Relaxed crystal structures

MgMnGe (P4/nmm), relaxed in r2SCAN:
{"group": "P4/nmm", "origin": 2, "cell": {"a": 4.012, "c": 6.538}, "sites": [["Mg", "2c", 0.25, 0.25, 0.3377], ["Mn", "2a", 0.75, 0.25, 0], ["Ge", "2c", 0.25, 0.25, 0.7557]]}

BaMnGe (P4/nmm), relaxed in r2SCAN:
{"group": "P4/nmm", "origin": 2, "cell": {"a": 4.499, "c": 7.977}, "sites": [["Ba", "2c", 0.25, 0.25, 0.3261], ["Mn", "2a", 0.75, 0.25, 0], ["Ge", "2c", 0.25, 0.25, 0.8166]]}

CaMnSn (P4/nmm), relaxed in r2SCAN:
{"group": "P4/nmm", "origin": 2, "cell": {"a": 4.506, "c": 7.429}, "sites": [["Ca", "2c", 0.25, 0.25, 0.3267], ["Mn", "2a", 0.75, 0.25, 0], ["Sn", "2c", 0.25, 0.25, 0.7737]]}

SrMnSi (P4/nmm), relaxed in r2SCAN:
{"group": "P4/nmm", "origin": 2, "cell": {"a": 4.348, "c": 7.443}, "sites": [["Sr", "2c", 0.25, 0.25, 0.3288], ["Mn", "2a", 0.75, 0.25, 0], ["Si", "2c", 0.25, 0.25, 0.8069]]}

LiMnAs (P4/nmm), relaxed in r2SCAN:
{"group": "P4/nmm", "origin": 2, "cell": {"a": 4.017, "c": 6.472}, "sites": [["Li", "2c", 0.25, 0.25, 0.3532], ["Mn", "2a", 0.75, 0.25, 0], ["As", "2c", 0.25, 0.25, 0.7608]]}

MnCuAs (P4/nmm), relaxed in r2SCAN:
{"group": "P4/nmm", "origin": 2, "cell": {"a": 3.898, "c": 5.946}, "sites": [["Cu", "2c", 0.25, 0.25, 0.3187], ["Mn", "2a", 0.75, 0.25, 0], ["As", "2c", 0.25, 0.25, 0.7265]]}

LiMnBi (P4/nmm), relaxed in r2SCAN:
{"group": "P4/nmm", "origin": 2, "cell": {"a": 4.356, "c": 7.057}, "sites": [["Li", "2c", 0.25, 0.25, 0.324], ["Mn", "2a", 0.75, 0.25, 0], ["Bi", "2c", 0.25, 0.25, 0.7429]]}

BaMnP (P4/nmm), relaxed in r2SCAN:
{"group": "P4/nmm", "origin": 2, "cell": {"a": 4.078, "c": 10.09}, "sites": [["Ba", "2c", 0.25, 0.25, 0.2976], ["Mn", "2a", 0.75, 0.25, 0], ["P", "2c", 0.25, 0.25, 0.8639]]}

SrMnSi (P4/nmm), relaxed in PBE:
{"group": "P4/nmm", "origin": 2, "cell": {"a": 3.974, "c": 9.21}, "sites": [["Sr", "2c", 0.25, 0.25, 0.3071], ["Mn", "2a", 0.75, 0.25, 0], ["Si", "2c", 0.25, 0.25, 0.8587]]}

CaMnSi (P4/nmm), relaxed in PBE:
{"group": "P4/nmm", "origin": 2, "cell": {"a": 4.093, "c": 7.184}, "sites": [["Ca", "2c", 0.25, 0.25, 0.3288], ["Mn", "2a", 0.75, 0.25, 0], ["Si", "2c", 0.25, 0.25, 0.8039]]}
